Relaxed structures from a DFT study of Cd on W's site at the coherent twin boundary on (112) in W (Im-3m)

They can include metastable forms and reference structures, such as a clean host or a free molecule. Learned potentials proposed many of the starting structures, and made any amorphous part.

A guest at one site (CdW167), relaxed in r2SCAN with the slip held:
168
Lattice="0 -8.9631 0 8.2331 4.4815 0 0 0 36.4246" pbc="T T T"
W 0.911 -6.722 1.204
W 3.659 -6.722 1.205
W 0.913 -2.241 1.205
W 3.655 -2.241 1.205
W 6.402 -2.241 1.205
W 6.402 2.241 1.207
W 0.002 -4.481 2.5
W 2.747 -4.482 2.497
W 5.49 -4.479 2.497
W 0.002 -0.001 2.5
W 2.747 0 2.497
W 5.49 -0.002 2.497
W 1.838 -6.722 3.791
W 1.833 -2.241 3.796
W 4.578 -2.241 3.795
W 7.319 -2.241 3.784
W 4.577 2.241 3.804
W 7.32 2.241 3.792
W 0.924 -4.476 5.072
W 3.674 -4.486 5.076
W 6.413 -4.482 5.084
W 0.924 -0.006 5.072
W 3.674 0.004 5.076
W 6.413 0.001 5.084
W 0.001 -6.722 6.333
W 2.733 -6.722 6.388
W 2.744 -2.241 6.377
W 5.481 -2.241 6.383
W 5.501 2.241 6.387
W 8.227 2.241 6.381
W 1.857 -4.451 7.641
W 4.583 -4.487 7.645
W 1.857 -0.031 7.641
W 4.583 0.005 7.645
W 7.332 -4.465 7.663
W 7.332 -0.016 7.663
Cd 0.837 -6.722 9.022
W 3.716 -6.722 9.022
W 0.903 -2.241 9.022
W 3.654 -2.241 9.022
W 6.273 -2.241 9.022
W 6.41 2.241 9.022
W 1.857 -4.451 10.404
W 4.583 -4.487 10.4
W 7.332 -4.465 10.382
W 1.857 -0.031 10.404
W 4.583 0.005 10.4
W 7.332 -0.016 10.382
W 0.001 -6.722 11.712
W 2.733 -6.722 11.657
W 2.744 -2.241 11.668
W 5.481 -2.241 11.662
W 5.501 2.241 11.658
W 8.227 2.241 11.664
W 0.924 -4.476 12.972
W 3.674 -4.486 12.968
W 6.413 -4.482 12.961
W 0.924 -0.006 12.972
W 3.674 0.004 12.968
W 6.413 0.001 12.961
W 1.833 -2.241 14.249
W 4.578 -2.241 14.249
W 4.577 2.241 14.241
W 1.838 -6.722 14.254
W 7.319 -2.241 14.26
W 7.32 2.241 14.253
W 0.002 -4.481 15.544
W 2.747 -4.482 15.547
W 5.49 -4.479 15.547
W 0.002 -0.001 15.544
W 2.747 0 15.547
W 5.49 -0.002 15.547
W 0.911 -6.722 16.84
W 3.659 -6.722 16.839
W 0.913 -2.241 16.84
W 3.655 -2.241 16.839
W 6.402 -2.241 16.839
W 6.402 2.241 16.837
W 1.826 -4.482 18.133
W 4.571 -4.481 18.134
W 7.315 -4.483 18.135
W 1.826 0.001 18.133
W 4.571 0 18.134
W 7.315 0.001 18.135
W 2.74 -6.722 19.428
W 2.739 -2.241 19.428
W 5.483 -2.241 19.427
W 8.229 -2.241 19.427
W 5.483 2.241 19.429
W 8.229 2.241 19.427
W 0.909 -4.482 20.723
W 3.653 -4.482 20.722
W 6.398 -4.482 20.722
W 0.909 0 20.723
W 3.653 0 20.722
W 6.398 0.001 20.722
W 1.821 -6.722 22.018
W 1.821 -2.241 22.018
W 4.566 -2.241 22.017
W 7.31 -2.241 22.018
W 4.566 2.241 22.017
W 7.31 2.241 22.017
W 2.734 -4.482 23.303
W 5.478 -4.482 23.304
W 8.222 -4.481 23.304
W 2.734 0 23.303
W 5.478 0 23.304
W 8.222 0 23.304
W 0.919 -6.722 24.603
W 3.663 -6.722 24.603
W 0.919 -2.241 24.602
W 3.663 -2.241 24.603
W 6.408 -2.241 24.603
W 6.407 2.241 24.603
W 1.829 -4.481 25.866
W 4.574 -4.482 25.865
W 7.318 -4.482 25.865
W 1.829 0 25.866
W 4.574 0 25.865
W 7.318 0 25.865
W 0.026 -6.722 27.235
W 2.772 -6.722 27.235
W 0.027 -2.241 27.235
W 2.772 -2.241 27.235
W 5.516 -2.241 27.235
W 5.515 2.241 27.235
W 1.829 -4.481 28.604
W 4.574 -4.482 28.605
W 7.318 -4.482 28.604
W 1.829 0 28.604
W 4.574 0 28.605
W 7.318 0 28.604
W 0.919 -6.722 29.866
W 3.663 -6.722 29.866
W 0.919 -2.241 29.867
W 3.663 -2.241 29.866
W 6.408 -2.241 29.866
W 6.407 2.241 29.867
W 2.734 -4.482 31.166
W 5.478 -4.482 31.166
W 8.222 -4.481 31.165
W 2.734 0 31.166
W 5.478 0 31.166
W 8.222 0 31.165
W 1.821 -6.722 32.451
W 1.821 -2.241 32.452
W 4.566 -2.241 32.452
W 7.31 -2.241 32.451
W 4.566 2.241 32.452
W 7.31 2.241 32.452
W 0.909 -4.482 33.747
W 3.653 -4.482 33.747
W 6.398 -4.482 33.747
W 0.909 0 33.747
W 3.653 0 33.747
W 6.398 0.001 33.747
W 2.74 -6.722 35.042
W 2.739 -2.241 35.041
W 5.483 -2.241 35.042
W 8.229 -2.241 35.042
W 5.483 2.241 35.04
W 8.229 2.241 35.042
W 1.826 -4.482 36.336
W 4.571 -4.481 36.336
W 7.315 -4.483 36.334
W 1.826 0.001 36.336
W 4.571 0 36.336
W 7.315 0.001 36.334

A guest at one site (CdW167), relaxed in r2SCAN with the slip held:
168
Lattice="0 -8.9631 0 8.2331 4.4815 0 0 0 36.4246" pbc="T T T"
W 0.914 -6.721 1.206
W 3.659 -6.723 1.206
W 0.914 -2.242 1.206
W 3.659 -2.24 1.206
W 6.404 -2.243 1.205
W 6.404 2.243 1.205
W -0.001 -4.482 2.498
W 2.748 -4.482 2.502
W 5.492 -4.482 2.5
W 0.003 0 2.496
W 2.749 0 2.494
W 5.485 0 2.51
W 1.838 -6.716 3.791
W 1.838 -2.247 3.791
W 4.589 -2.233 3.792
W 7.323 -2.236 3.793
W 4.589 2.233 3.792
W 7.323 2.236 3.793
W 0.908 0 5.037
W 0.92 -4.482 5.082
W 3.681 -4.482 5.072
W 6.409 -4.482 5.085
W 3.653 0 5.112
W 6.436 0 5.089
W 0.017 -6.75 6.402
W 2.772 -6.682 6.364
W 2.772 -2.282 6.364
W 0.017 -2.213 6.402
W 5.501 -2.238 6.377
W 5.501 2.238 6.377
W 1.848 -4.482 7.634
W 4.673 0 7.647
W 4.597 -4.482 7.664
W 7.268 -4.482 7.658
Cd 1.862 0 7.669
W 7.352 0 7.658
W 3.653 -6.731 9.003
W 3.653 -2.232 9.003
W 6.391 -2.238 9.04
W 6.391 2.238 9.04
W 0.874 -6.681 9.061
W 0.874 -2.282 9.061
W 1.826 -4.482 10.391
W 4.566 -4.482 10.389
W 7.323 -4.482 10.405
W 1.825 0 10.405
W 4.571 0 10.395
W 7.307 0 10.407
W 2.74 -6.722 11.668
W 2.74 -2.241 11.668
W 5.48 -2.242 11.665
W 8.224 -2.237 11.662
W 5.48 2.242 11.665
W 8.224 2.237 11.662
W 0.92 -4.482 12.961
W 3.66 -4.482 12.956
W 6.405 -4.482 12.962
W 0.918 0 12.957
W 3.663 0 12.958
W 6.406 0 12.965
W 1.834 -6.722 14.248
W 1.834 -2.241 14.248
W 4.577 -2.241 14.249
W 7.321 -2.242 14.249
W 4.577 2.241 14.249
W 7.321 2.242 14.249
W 0.002 -4.482 15.545
W 2.745 -4.482 15.541
W 5.488 -4.482 15.543
W 0.001 0 15.545
W 2.744 0 15.542
W 5.49 0 15.543
W 0.915 -6.722 16.838
W 3.66 -6.723 16.838
W 0.915 -2.241 16.838
W 3.66 -2.24 16.838
W 6.404 -2.241 16.838
W 6.404 2.241 16.838
W 1.831 -4.482 18.132
W 4.574 -4.482 18.131
W 7.318 -4.482 18.131
W 1.831 0 18.132
W 4.575 0 18.132
W 7.319 0 18.131
W 0.001 -6.723 19.426
W 2.745 -6.722 19.426
W 0.001 -2.241 19.426
W 2.745 -2.241 19.426
W 5.489 -2.241 19.426
W 5.489 2.241 19.426
W 0.915 -4.482 20.72
W 3.658 -4.482 20.721
W 6.403 -4.482 20.721
W 0.914 0 20.721
W 3.659 0 20.721
W 6.404 0 20.721
W 1.827 -6.722 22.016
W 1.827 -2.241 22.016
W 4.571 -2.241 22.016
W 7.316 -2.241 22.016
W 4.571 2.241 22.016
W 7.316 2.241 22.016
W 2.739 -4.482 23.302
W 5.484 -4.482 23.302
W 8.229 -4.482 23.302
W 2.739 0 23.302
W 5.484 0 23.302
W 8.228 0 23.302
W 0.922 -6.722 24.602
W 3.667 -6.723 24.601
W 0.922 -2.241 24.602
W 3.667 -2.24 24.601
W 6.411 -2.24 24.601
W 6.411 2.24 24.601
W 1.833 -4.482 25.865
W 4.577 -4.482 25.864
W 7.32 -4.482 25.864
W 1.832 0 25.865
W 4.577 0 25.865
W 7.321 0 25.866
W 0.02 -6.723 27.234
W 2.764 -6.722 27.233
W 0.02 -2.24 27.234
W 2.764 -2.241 27.233
W 5.509 -2.24 27.234
W 5.509 2.24 27.234
W 1.819 -4.482 28.604
W 4.565 -4.482 28.603
W 7.31 -4.482 28.603
W 1.82 0 28.604
W 4.565 0 28.603
W 7.309 0 28.605
W 0.912 -6.722 29.866
W 3.656 -6.722 29.866
W 0.912 -2.241 29.866
W 3.656 -2.241 29.866
W 6.4 -2.24 29.866
W 6.4 2.24 29.866
W 2.728 -4.482 31.165
W 5.473 -4.482 31.165
W 8.216 -4.482 31.166
W 2.728 0 31.166
W 5.471 0 31.166
W 8.216 0 31.166
W 1.816 -6.722 32.451
W 1.816 -2.241 32.451
W 4.561 -2.241 32.452
W 7.306 -2.24 32.451
W 4.561 2.241 32.452
W 7.306 2.24 32.451
W 0.905 -4.482 33.748
W 3.648 -4.482 33.747
W 6.394 -4.482 33.748
W 0.905 0 33.748
W 3.649 0 33.748
W 6.393 0 33.747
W 2.737 -6.723 35.042
W 2.737 -2.24 35.042
W 5.482 -2.241 35.041
W 8.226 -2.24 35.04
W 5.482 2.241 35.041
W 8.226 2.24 35.04
W 1.826 -4.482 36.336
W 4.568 -4.482 36.337
W 7.313 -4.482 36.335
W 1.824 0 36.338
W 4.572 0 36.337
W 7.312 0 36.338

A guest at one site (CdW167), relaxed in r2SCAN with the slip held:
168
Lattice="0 -8.9631 0 8.2331 4.4815 0 0 0 36.4246" pbc="T T T"
W 0.921 -6.722 1.196
W 3.657 -6.722 1.21
W 0.918 -2.241 1.205
W 3.663 -2.241 1.205
W 6.405 -2.241 1.203
W 6.404 2.241 1.203
W 0.006 -4.476 2.492
W 2.755 -4.487 2.492
W 5.488 -4.486 2.495
W 0.006 -0.006 2.492
W 2.755 0.006 2.492
W 5.488 0.005 2.495
W 7.307 -2.241 3.745
W 1.823 -6.722 3.81
W 1.841 -2.241 3.787
W 4.571 -2.241 3.797
W 4.596 2.241 3.8
W 7.312 2.241 3.792
W 3.668 -4.484 5.078
W 6.422 -4.462 5.099
W 0.938 -4.434 5.057
W 0.938 -0.047 5.057
W 3.668 0.003 5.078
W 6.422 -0.02 5.099
Cd 0.004 -6.722 6.402
W 2.799 -6.722 6.374
W 2.73 -2.241 6.399
W 5.422 -2.241 6.389
W 5.484 2.241 6.387
W 8.22 2.241 6.383
W 1.805 -4.501 7.633
W 1.805 0.019 7.633
W 4.565 -4.481 7.662
W 7.283 -4.526 7.695
W 4.565 -0.001 7.662
W 7.283 0.045 7.695
W 3.651 -6.722 9.031
W 0.907 -2.241 9.031
W 3.629 -2.241 9.024
W 6.376 -2.241 9.024
W 6.383 2.241 9.035
W 0.928 -6.722 9.066
W 1.846 -4.484 10.392
W 4.585 -4.483 10.4
W 7.333 -4.482 10.409
W 1.846 0.003 10.392
W 4.585 0.001 10.4
W 7.333 0.001 10.409
W 0.001 -6.722 11.664
W 2.749 -6.722 11.669
W 0.004 -2.241 11.658
W 2.746 -2.241 11.665
W 5.494 -2.241 11.658
W 5.491 2.241 11.671
W 0.93 -4.482 12.964
W 3.673 -4.479 12.96
W 6.418 -4.481 12.963
W 0.93 0 12.964
W 3.673 -0.002 12.96
W 6.418 -0.001 12.963
W 1.837 -6.722 14.248
W 1.837 -2.241 14.248
W 4.582 -2.241 14.248
W 7.326 -2.241 14.249
W 7.328 2.241 14.249
W 4.582 2.241 14.252
W 0.004 -4.482 15.545
W 2.749 -4.481 15.545
W 5.492 -4.481 15.544
W 0.004 0 15.545
W 2.749 -0.001 15.545
W 5.492 0 15.544
W 0.916 -6.722 16.838
W 3.66 -6.722 16.838
W 0.916 -2.241 16.838
W 3.66 -2.241 16.837
W 6.404 -2.241 16.838
W 6.405 2.241 16.839
W 1.828 -4.482 18.133
W 4.573 -4.482 18.133
W 7.317 -4.481 18.132
W 1.828 0 18.133
W 4.573 0 18.133
W 7.317 0 18.132
W 2.741 -6.722 19.426
W 2.741 -2.241 19.426
W 5.485 -2.241 19.427
W 8.23 -2.241 19.427
W 5.485 2.241 19.427
W 8.23 2.241 19.427
W 0.908 -4.481 20.721
W 3.653 -4.482 20.721
W 6.397 -4.482 20.721
W 0.908 0 20.721
W 3.653 0 20.721
W 6.397 0 20.721
W 1.82 -6.722 22.016
W 1.82 -2.241 22.016
W 4.565 -2.241 22.016
W 7.309 -2.241 22.016
W 4.564 2.241 22.016
W 7.309 2.241 22.016
W 2.731 -4.481 23.302
W 5.475 -4.481 23.302
W 8.22 -4.482 23.302
W 2.731 0 23.302
W 5.475 0 23.302
W 8.22 0 23.302
W 0.913 -6.722 24.601
W 3.658 -6.722 24.601
W 0.913 -2.241 24.601
W 3.657 -2.241 24.601
W 6.401 -2.241 24.601
W 6.402 2.241 24.601
W 1.821 -4.481 25.864
W 4.565 -4.482 25.865
W 7.31 -4.481 25.864
W 1.821 0 25.864
W 4.565 0 25.865
W 7.31 0 25.864
W 0.013 -6.722 27.233
W 2.758 -6.722 27.234
W 0.014 -2.241 27.235
W 2.758 -2.241 27.233
W 5.503 -2.241 27.235
W 5.502 2.241 27.234
W 1.828 -4.482 28.602
W 4.573 -4.482 28.602
W 7.317 -4.482 28.603
W 1.828 0 28.602
W 4.573 0 28.602
W 7.317 0 28.603
W 0.92 -6.722 29.866
W 3.663 -6.722 29.866
W 0.92 -2.241 29.865
W 3.664 -2.241 29.866
W 6.408 -2.241 29.865
W 6.408 2.241 29.866
W 2.739 -4.482 31.164
W 5.483 -4.482 31.164
W 8.227 -4.482 31.164
W 2.739 0 31.164
W 5.483 0.001 31.164
W 8.227 0 31.164
W 1.827 -6.722 32.451
W 1.826 -2.241 32.451
W 4.572 -2.241 32.452
W 7.317 -2.241 32.45
W 4.572 2.241 32.45
W 7.316 2.241 32.451
W 0.917 -4.482 33.746
W 3.66 -4.481 33.746
W 6.405 -4.483 33.744
W 0.917 0 33.746
W 3.66 0 33.746
W 6.405 0.001 33.744
W 0.001 -6.722 35.042
W 2.75 -6.722 35.042
W 0.003 -2.241 35.04
W 2.746 -2.241 35.041
W 5.492 -2.241 35.04
W 5.491 2.241 35.042
W 1.835 -4.482 36.334
W 4.58 -4.478 36.333
W 7.323 -4.482 36.335
W 1.835 0.001 36.334
W 4.58 -0.003 36.333
W 7.323 0.001 36.335

A guest at one site (CdW167), relaxed in r2SCAN with the slip held:
168
Lattice="0 -8.9631 0 8.2331 4.4815 0 0 0 36.4246" pbc="T T T"
Cd 0.918 -6.722 1.213
W 3.721 -6.722 1.209
W 0.917 -2.241 1.212
W 3.665 -2.241 1.219
W 6.348 -2.241 1.214
W 6.4 2.241 1.202
W 2.736 -4.501 2.498
W 5.493 -4.481 2.516
W 2.736 0.019 2.498
W 5.493 0 2.516
W 8.216 0.051 2.533
W 8.216 4.431 2.533
W 1.847 -2.241 3.812
W 4.564 -2.241 3.803
W 7.34 -2.241 3.789
W 4.587 2.241 3.812
W 7.32 2.241 3.814
W 1.853 -6.722 3.86
W 0.923 -4.476 5.101
W 3.673 -4.476 5.1
W 6.407 -4.476 5.102
W 0.923 -0.005 5.101
W 3.673 -0.006 5.1
W 6.407 -0.006 5.102
W 2.741 -6.722 6.402
W 2.744 -2.241 6.395
W 5.494 -2.241 6.386
W 8.226 -2.241 6.403
W 5.486 2.241 6.392
W 8.23 2.241 6.392
W 1.832 -4.479 7.657
W 4.573 -4.483 7.659
W 7.319 -4.482 7.661
W 1.832 -0.002 7.657
W 4.573 0.002 7.659
W 7.319 0 7.661
W 0.901 -6.722 9.029
W 3.646 -6.722 9.023
W 0.903 -2.241 9.029
W 3.646 -2.241 9.027
W 6.389 -2.241 9.026
W 6.392 2.241 9.027
W 1.837 -4.481 10.398
W 4.582 -4.481 10.398
W 7.325 -4.48 10.398
W 1.837 -0.001 10.398
W 4.582 -0.001 10.398
W 7.325 -0.001 10.398
W -0.001 -6.722 11.661
W 2.744 -6.722 11.659
W 2.744 -2.241 11.66
W 5.488 -2.241 11.66
W 5.488 2.241 11.658
W 8.232 2.241 11.66
W 0.926 -4.482 12.959
W 3.67 -4.482 12.96
W 6.415 -4.482 12.96
W 0.926 0 12.959
W 3.67 0 12.96
W 6.415 0 12.96
W 1.836 -6.722 14.246
W 1.836 -2.241 14.246
W 4.581 -2.241 14.245
W 7.325 -2.241 14.245
W 4.581 2.241 14.245
W 7.325 2.241 14.245
W 0.004 -4.482 15.541
W 2.748 -4.481 15.541
W 5.492 -4.481 15.541
W 0.004 0 15.541
W 2.748 0 15.541
W 5.492 0 15.541
W 0.916 -6.722 16.835
W 3.66 -6.722 16.835
W 0.916 -2.241 16.835
W 3.66 -2.241 16.835
W 6.404 -2.241 16.835
W 6.405 2.241 16.835
W 1.829 -4.482 18.129
W 4.574 -4.482 18.129
W 7.318 -4.481 18.129
W 1.829 0 18.129
W 4.574 0 18.129
W 7.318 0 18.129
W 2.743 -6.722 19.423
W 2.743 -2.241 19.423
W 5.487 -2.241 19.423
W 8.231 -2.241 19.423
W 5.487 2.241 19.423
W 8.232 2.241 19.423
W 0.911 -4.481 20.717
W 3.655 -4.481 20.717
W 6.399 -4.482 20.717
W 0.911 0 20.717
W 3.655 0 20.717
W 6.399 0 20.717
W 1.823 -6.722 22.012
W 1.823 -2.241 22.012
W 4.567 -2.241 22.013
W 7.311 -2.241 22.013
W 4.567 2.241 22.012
W 7.311 2.241 22.012
W 2.733 -4.482 23.298
W 5.478 -4.482 23.298
W 8.222 -4.481 23.298
W 2.733 0 23.298
W 5.478 0 23.298
W 8.222 0 23.298
W 0.915 -6.722 24.598
W 3.66 -6.722 24.597
W 0.915 -2.241 24.598
W 3.66 -2.241 24.597
W 6.405 -2.241 24.598
W 6.405 2.241 24.597
W 1.823 -4.482 25.861
W 4.568 -4.482 25.859
W 7.312 -4.482 25.86
W 1.823 0 25.861
W 4.568 0 25.859
W 7.312 0 25.86
W 0.014 -6.722 27.233
W 2.757 -6.722 27.23
W 0.013 -2.241 27.23
W 2.757 -2.241 27.231
W 5.503 -2.241 27.231
W 5.501 2.241 27.229
W 1.824 -4.481 28.601
W 4.569 -4.481 28.598
W 7.314 -4.484 28.597
W 1.824 -0.001 28.601
W 4.569 0 28.598
W 7.314 0.002 28.597
W 0.915 -6.722 29.863
W 3.663 -6.722 29.863
W 0.917 -2.241 29.864
W 3.659 -2.241 29.863
W 6.404 -2.241 29.863
W 6.404 2.241 29.866
W 2.737 -4.483 31.161
W 5.481 -4.478 31.161
W 8.225 -4.482 31.163
W 2.737 0.001 31.161
W 5.481 -0.003 31.161
W 8.225 0.001 31.163
W 1.827 -6.722 32.442
W 7.312 -2.241 32.445
W 7.31 2.241 32.448
W 1.825 -2.241 32.451
W 4.568 -2.241 32.451
W 4.561 2.241 32.457
W 0.913 -4.475 33.74
W 3.663 -4.487 33.74
W 6.396 -4.488 33.742
W 0.913 -0.006 33.74
W 3.663 0.006 33.74
W 6.396 0.006 33.742
W 2.748 -2.241 35.036
W 5.479 -2.241 35.039
W 8.215 -2.241 34.989
W 5.506 2.241 35.046
W 8.222 2.241 35.037
W 2.728 -6.722 35.063
W 4.575 -4.482 36.332
W 1.851 -4.432 36.313
W 1.851 -0.05 36.313
W 4.575 0 36.332
W 7.333 -4.461 36.35
W 7.333 -0.021 36.35

A guest at one site (CdW167), relaxed in r2SCAN with the slip held:
168
Lattice="0 -8.9631 0 8.2331 4.4815 0 0 0 36.4246" pbc="T T T"
W 0.894 -6.672 1.238
W 3.646 -6.742 1.202
W 0.894 -2.291 1.238
W 3.646 -2.221 1.202
W 6.404 -2.241 1.22
W 6.404 2.241 1.22
W 2.758 -4.482 2.515
W 5.476 -4.482 2.507
W 0.019 0 2.49
W 5.5 0 2.513
W 8.232 0 2.518
W 2.762 0 2.564
W 1.835 -6.717 3.814
W 1.835 -2.246 3.814
W 4.584 -2.246 3.812
W 7.318 -2.246 3.814
W 4.584 2.246 3.812
W 7.318 2.246 3.814
W 0.924 -4.482 5.093
W 3.671 -4.482 5.096
W 6.419 -4.482 5.088
W 0.919 0 5.101
W 3.673 0 5.098
W 6.413 0 5.093
W 2.741 -6.722 6.394
W 2.741 -2.241 6.394
W 5.485 -2.238 6.398
W 8.229 -2.241 6.396
W 5.485 2.238 6.398
W 8.229 2.241 6.396
W 1.835 -4.482 7.658
W 4.578 -4.482 7.655
W 7.32 -4.482 7.658
W 1.835 0 7.653
W 4.577 0 7.66
W 7.325 0 7.658
W 0.903 -6.723 9.027
W 3.647 -6.721 9.03
W 0.903 -2.24 9.027
W 3.647 -2.242 9.03
W 6.391 -2.24 9.027
W 6.391 2.24 9.027
W 1.838 -4.482 10.398
W 4.582 -4.482 10.397
W 7.326 -4.482 10.397
W 1.839 0 10.396
W 4.583 0 10.398
W 7.327 0 10.397
W 0.001 -6.722 11.659
W 2.745 -6.722 11.66
W 0.001 -2.241 11.659
W 2.745 -2.241 11.66
W 5.49 -2.241 11.661
W 5.49 2.241 11.661
W 0.927 -4.482 12.96
W 3.671 -4.482 12.96
W 6.416 -4.482 12.959
W 0.927 0 12.959
W 3.672 0 12.959
W 6.416 0 12.96
W 1.837 -6.722 14.245
W 1.837 -2.241 14.245
W 4.582 -2.241 14.245
W 7.326 -2.241 14.245
W 4.582 2.241 14.245
W 7.326 2.241 14.245
W 0.005 -4.482 15.54
W 2.749 -4.482 15.541
W 5.493 -4.482 15.541
W 0.005 0 15.54
W 2.749 0 15.54
W 5.493 0 15.54
W 0.917 -6.722 16.834
W 3.661 -6.722 16.834
W 0.917 -2.241 16.834
W 3.661 -2.241 16.834
W 6.405 -2.241 16.835
W 6.405 2.241 16.835
W 1.83 -4.482 18.128
W 4.574 -4.482 18.128
W 7.318 -4.482 18.129
W 1.83 0 18.128
W 4.574 0 18.128
W 7.318 0 18.129
W 2.743 -6.722 19.422
W 2.743 -2.241 19.422
W 5.487 -2.241 19.422
W 8.231 -2.241 19.423
W 5.487 2.241 19.422
W 8.231 2.241 19.423
W 0.91 -4.482 20.716
W 3.654 -4.482 20.717
W 6.399 -4.482 20.717
W 0.91 0 20.717
W 3.654 0 20.717
W 6.399 0 20.716
W 1.822 -6.722 22.012
W 1.822 -2.241 22.012
W 4.566 -2.241 22.012
W 7.31 -2.241 22.012
W 4.566 2.241 22.012
W 7.31 2.241 22.012
W 2.732 -4.482 23.297
W 5.476 -4.482 23.297
W 8.221 -4.482 23.298
W 2.732 0 23.298
W 5.476 0 23.298
W 8.221 0 23.297
W 0.914 -6.722 24.597
W 3.658 -6.722 24.598
W 0.914 -2.241 24.597
W 3.658 -2.241 24.598
W 6.403 -2.24 24.596
W 6.403 2.24 24.596
W 1.822 -4.482 25.859
W 4.565 -4.482 25.86
W 7.309 -4.482 25.859
W 1.821 0 25.861
W 4.566 0 25.86
W 7.31 0 25.86
W 0.012 -6.721 27.227
W 2.756 -6.723 27.23
W 0.012 -2.242 27.227
W 2.756 -2.24 27.23
W 5.501 -2.241 27.23
W 5.501 2.241 27.23
W 1.824 -4.482 28.599
W 4.567 -4.482 28.599
W 7.315 -4.482 28.597
W 1.824 0 28.604
W 4.572 0 28.599
W 7.314 0 28.602
W 0.919 -6.722 29.863
W 3.663 -6.723 29.861
W 0.919 -2.241 29.863
W 3.663 -2.24 29.861
W 6.407 -2.243 29.859
W 6.407 2.243 29.859
W 2.735 -4.482 31.164
W 5.479 -4.482 31.164
W 8.219 -4.482 31.159
W 2.74 0 31.156
W 5.473 0 31.169
W 8.221 0 31.161
W 1.824 -6.717 32.443
W 1.824 -2.246 32.443
W 4.574 -2.236 32.443
W 7.308 -2.236 32.445
W 4.574 2.236 32.443
W 7.308 2.236 32.445
W 0.901 -4.482 33.742
W 3.66 -4.482 33.739
W 6.392 -4.482 33.744
W 0.897 0 33.693
W 3.641 0 33.767
W 6.416 0 33.75
W 2.765 -6.672 35.019
W 2.765 -2.291 35.019
W 5.488 -2.241 35.037
W 5.488 2.241 35.037
W 0.013 -6.742 35.055
W 0.013 -2.221 35.055
W 1.83 -4.482 36.341
W 4.578 -4.482 36.348
W 7.259 -4.482 36.343
Cd 1.83 0 36.341
W 4.633 0 36.338
W 7.315 0 36.333
